Relaxed structures: Fm-3m Al(111) on P-31m SrSb2O6(10-11)

16 cells of Al(111) on 3 of SrSb2O6(10-11), with [2-31] along [2-1-1-3]; the film is strained by +1.6% and +0.2% in the plane and −0.5% along its normal. The learned potential PET-MAD placed the film on the substrate, for up to three pairs of terminations. DFT then relaxed up to 6 Å on each side of the interface, with the rest of the substrate held and the rest of the film rigid, and the same atoms of each slab alone.

The interface (Al96O108Sb36Sr18), relaxed in r2SCAN+rVV10:
258
Lattice="2.643 7.0393 0 -13.2152 7.0393 0 0 0 48" pbc="T T F"
O -0.504 0.345 7.344
O -1.557 3.114 7.306
O -8.433 7.385 7.344
O -3.147 7.385 7.344
O -9.486 10.154 7.306
O -4.2 10.154 7.306
Sb -0.042 2.027 7.998
O -4.301 3.767 8.034
O 0.985 3.767 8.034
Sb -7.971 9.067 7.998
Sb -2.685 9.067 7.998
O -6.944 10.806 8.034
Sr -10.426 6.207 8.362
Sr -5.14 6.207 8.362
Sr 0.146 6.207 8.362
O -11.494 8.469 8.731
O -6.207 8.469 8.731
O -0.921 8.469 8.731
Sb -2.625 3.19 8.956
Sb -10.554 10.229 8.956
Sb -5.268 10.229 8.956
O -7.272 5.043 9.397
O -1.986 5.043 9.397
O -9.915 12.082 9.397
O -1.018 2.214 9.689
O -8.947 9.253 9.689
O -3.661 9.253 9.689
O -9.586 6.155 10.715
O -4.3 6.155 10.715
O 0.986 6.155 10.715
O -3.327 3.378 10.825
O -11.256 10.417 10.825
O -5.97 10.417 10.825
Sb -7.928 5.191 11.283
Sb -2.642 5.191 11.283
Sb -10.571 12.23 11.283
O -12.228 6.897 11.599
O -6.942 6.897 11.599
O -1.656 6.897 11.599
Sr 0.02 2.183 11.928
Sr -7.909 9.222 11.928
Sr -2.623 9.222 11.928
O -6.282 4.482 12.17
O -0.996 4.482 12.17
O -8.925 11.521 12.17
Sb -10.572 6.186 12.457
Sb -5.286 6.186 12.457
Sb 0 6.186 12.457
O -9.922 8.02 12.897
O -4.636 8.02 12.897
O 0.651 8.02 12.897
O -8.925 5.215 13.026
O -3.639 5.215 13.026
O 1.647 5.215 13.026
O -12.219 9.142 14.207
O -6.933 9.142 14.207
O -1.647 9.142 14.207
O -11.223 6.337 14.337
O -5.937 6.337 14.337
O -0.651 6.337 14.337
Sb -10.572 8.171 14.776
Sb -5.286 8.171 14.776
Sb 0 8.171 14.776
O -1.647 2.835 15.063
O -9.576 9.874 15.063
O -4.29 9.874 15.063
Sr -7.929 5.147 15.355
Sr -2.643 5.147 15.355
Sr -10.572 12.187 15.355
O -8.925 7.459 15.648
O -3.639 7.459 15.648
O 1.647 7.459 15.648
Sb 0 2.124 15.935
Sb -7.929 9.163 15.935
Sb -2.643 9.163 15.935
O -4.636 3.957 16.374
O 0.651 3.957 16.374
O -7.279 10.997 16.374
O -11.568 8.192 16.504
O -6.282 8.192 16.504
O -0.996 8.192 16.504
O -6.933 5.08 17.685
O -1.647 5.08 17.685
O -9.576 12.119 17.685
O -0.651 2.275 17.814
O -8.58 9.314 17.814
O -3.294 9.314 17.814
Sb -5.286 4.109 18.253
Sb 0 4.109 18.253
Sb -7.929 11.148 18.253
O -9.576 5.812 18.541
O -4.29 5.812 18.541
O 0.996 5.812 18.541
Sr -10.572 8.124 18.833
Sr -5.286 8.124 18.833
Sr 0 8.124 18.833
O -3.639 3.397 19.125
O -11.568 10.437 19.125
O -6.282 10.437 19.125
Sb -7.929 5.101 19.413
Sb -2.643 5.101 19.413
Sb -10.572 12.14 19.413
O -12.565 6.934 19.852
O -7.279 6.934 19.852
O -1.993 6.934 19.852
O -6.282 4.13 19.981
O -0.996 4.13 19.981
O -8.925 11.169 19.981
O -1.647 1.017 21.163
O -9.576 8.057 21.163
O -4.29 8.057 21.163
O -8.58 5.252 21.292
O -3.294 5.252 21.292
O -11.223 12.291 21.292
Sb 0 0.046 21.731
Sb -7.929 7.086 21.731
Sb -2.643 7.086 21.731
O -12.242 8.796 22.042
O -6.942 8.787 22.039
O -1.662 8.79 21.994
Sr -5.273 4.055 22.326
Sr -7.954 11.107 22.337
Sr 0.012 4.081 22.377
O -11.563 6.404 22.629
O -6.286 6.376 22.611
O -0.998 6.374 22.573
Sb -0.009 8.082 22.842
Sb -10.584 8.119 22.912
Sb -5.283 8.078 22.887
O -2.022 2.876 23.279
O -4.657 9.908 23.322
O -10.02 9.969 23.34
O 1.62 7.078 23.421
O -8.928 7.146 23.476
O -3.631 7.115 23.47
O -4.296 3.884 24.676
O -0.62 8.172 24.7
O -6.949 10.975 24.668
O 0.906 4.08 24.826
O -5.898 8.194 24.791
O -11.208 8.264 24.837
Sb -2.618 2.973 25.183
Sb -5.286 10.07 25.208
Sb -10.638 10.147 25.257
O -9.661 11.853 25.41
O -7.036 4.78 25.493
O -1.818 4.768 25.533
Sr 2.499 7.041 25.672
Sr -7.936 7.13 25.734
Sr -2.549 7.169 25.75
O -0.933 2.313 25.911
O -3.598 9.421 26.009
O -8.932 9.479 26.072
Sb -5.308 4.123 26.422
Sb -7.982 11.241 26.411
Sb -0.155 4.167 26.573
O -3.549 2.582 26.925
O 0.6 6.059 26.929
O -6.216 9.905 26.969
O -11.502 10.221 27.089
O -8.052 5.974 28.305
O -3.367 7.644 28.335
Al -2.994 2.055 28.59
Al 0.63 6.392 28.692
Al -6.015 9.689 28.77
Al -11.391 10.475 28.904
Al -1.111 4.045 29.212
Al -6.777 4.887 29.188
Al -9.604 5.375 29.226
Al -4.941 7.096 29.224
Al -3.211 9.345 29.182
Al -9.752 12.798 29.238
Al -0.229 1.359 29.264
Al -2.072 6.697 29.277
Al -7.747 7.548 29.294
Al -10.621 7.904 29.321
Al -8.718 10.143 29.322
Al -3.966 4.49 29.424
Al 1.874 5.168 31.384
Al -5.678 11.332 31.444
Al 0.134 2.985 31.459
Al -2.674 3.389 31.522
Al -0.855 5.617 31.505
Al -6.501 6.502 31.532
Al -9.308 6.941 31.537
Al -12.168 7.374 31.534
Al 0.909 7.794 31.472
Al -1.835 8.307 31.468
Al -4.702 8.729 31.462
Al -10.313 9.591 31.515
Al -8.496 11.786 31.547
Al -5.528 3.874 31.563
Al -3.656 6.109 31.554
Al -7.473 9.158 31.557
Al -1.419 2.395 33.823
Al -4.227 2.834 33.823
Al 0.398 4.594 33.823
Al -2.41 5.034 33.823
Al -5.218 5.474 33.823
Al -8.026 5.914 33.823
Al -10.835 6.354 33.823
Al 2.216 6.794 33.823
Al -0.593 7.234 33.823
Al -3.401 7.674 33.823
Al -6.209 8.114 33.823
Al -9.017 8.554 33.823
Al -11.826 8.994 33.823
Al -4.392 10.314 33.823
Al -7.2 10.754 33.823
Al -10.009 11.194 33.823
Al -0.152 1.368 36.107
Al -2.961 1.808 36.107
Al -1.143 4.008 36.107
Al -3.952 4.448 36.107
Al -6.76 4.888 36.107
Al -9.568 5.328 36.107
Al 0.674 6.207 36.107
Al -2.135 6.647 36.107
Al -4.943 7.088 36.107
Al -7.751 7.527 36.107
Al -10.559 7.967 36.107
Al -3.126 9.287 36.107
Al -5.934 9.727 36.107
Al -8.742 10.167 36.107
Al -11.55 10.607 36.107
Al -9.733 12.807 36.107
Al 0.133 2.979 38.387
Al -2.675 3.418 38.387
Al -5.484 3.858 38.387
Al -0.858 5.618 38.387
Al -3.666 6.058 38.387
Al -6.475 6.498 38.387
Al -9.283 6.938 38.387
Al -12.091 7.378 38.387
Al 0.959 7.818 38.387
Al -1.849 8.258 38.387
Al -4.658 8.698 38.387
Al -7.466 9.138 38.387
Al -10.274 9.578 38.387
Al -5.649 11.338 38.387
Al -8.457 11.778 38.387
Al -11.265 12.218 38.387
Al -1.409 2.389 40.692
Al -4.217 2.829 40.692
Al 0.409 4.589 40.692
Al -2.4 5.029 40.692
Al -5.208 5.468 40.692
Al -8.016 5.909 40.692
Al -10.824 6.348 40.692
Al 2.226 6.788 40.692
Al -0.583 7.228 40.692
Al -3.391 7.668 40.692
Al -6.199 8.108 40.692
Al -9.007 8.548 40.692
Al -11.816 8.988 40.692
Al -4.382 10.308 40.692
Al -7.19 10.748 40.692
Al -9.998 11.188 40.692

The strained slab of Fm-3m Al(111) alone (Al96), relaxed in r2SCAN+rVV10:
96
Lattice="2.643 7.0393 0 -13.2152 7.0393 0 0 0 25.6" pbc="T T F"
Al -0.255 1.32 7.033
Al -3.064 1.76 7.033
Al -1.246 3.96 7.033
Al -4.055 4.399 7.033
Al -6.863 4.84 7.033
Al -9.671 5.279 7.033
Al 0.571 6.159 7.033
Al -2.237 6.599 7.033
Al -5.046 7.039 7.033
Al -7.854 7.479 7.033
Al -10.662 7.919 7.033
Al -3.229 9.239 7.033
Al -6.037 9.679 7.033
Al -8.845 10.119 7.033
Al -11.653 10.559 7.033
Al -9.836 12.759 7.033
Al 0.038 2.944 9.331
Al -2.77 3.384 9.331
Al -5.578 3.824 9.331
Al 1.855 5.144 9.331
Al -0.953 5.584 9.331
Al -3.761 6.024 9.331
Al -6.57 6.464 9.331
Al -9.378 6.904 9.331
Al -12.186 7.344 9.331
Al 0.864 7.784 9.331
Al -1.944 8.224 9.331
Al -4.752 8.664 9.331
Al -7.561 9.104 9.331
Al -10.369 9.543 9.331
Al -5.744 11.303 9.331
Al -8.552 11.743 9.331
Al -1.504 2.354 11.658
Al -4.312 2.794 11.658
Al 0.313 4.553 11.658
Al -2.495 4.993 11.658
Al -5.303 5.433 11.658
Al -8.111 5.873 11.658
Al -10.919 6.313 11.658
Al 2.131 6.753 11.658
Al -0.678 7.193 11.658
Al -3.486 7.633 11.658
Al -6.294 8.073 11.658
Al -9.102 8.513 11.658
Al -11.911 8.953 11.658
Al -4.477 10.273 11.658
Al -7.285 10.713 11.658
Al -10.094 11.153 11.658
Al -0.237 1.327 13.942
Al -3.045 1.767 13.942
Al -1.228 3.967 13.942
Al -4.037 4.407 13.942
Al -6.845 4.847 13.942
Al -9.653 5.287 13.942
Al 0.589 6.167 13.942
Al -2.219 6.607 13.942
Al -5.028 7.047 13.942
Al -7.836 7.487 13.942
Al -10.644 7.926 13.942
Al -3.211 9.246 13.942
Al -6.019 9.686 13.942
Al -8.827 10.126 13.942
Al -11.635 10.566 13.942
Al -9.818 12.766 13.942
Al 0.048 2.938 16.222
Al -2.76 3.378 16.222
Al -5.568 3.818 16.222
Al 1.865 5.138 16.222
Al -0.943 5.577 16.222
Al -3.751 6.017 16.222
Al -6.56 6.457 16.222
Al -9.368 6.897 16.222
Al -12.176 7.337 16.222
Al 0.874 7.777 16.222
Al -1.934 8.217 16.222
Al -4.742 8.657 16.222
Al -7.551 9.097 16.222
Al -10.359 9.537 16.222
Al -5.734 11.297 16.222
Al -8.542 11.737 16.222
Al -1.493 2.348 18.528
Al -4.302 2.788 18.528
Al 0.324 4.548 18.528
Al -2.485 4.988 18.528
Al -5.293 5.428 18.528
Al -8.101 5.868 18.528
Al -10.909 6.308 18.528
Al 2.141 6.747 18.528
Al -0.668 7.188 18.528
Al -3.476 7.627 18.528
Al -6.284 8.067 18.528
Al -9.092 8.507 18.528
Al -11.9 8.947 18.528
Al -4.467 10.267 18.528
Al -7.275 10.707 18.528
Al -10.083 11.147 18.528
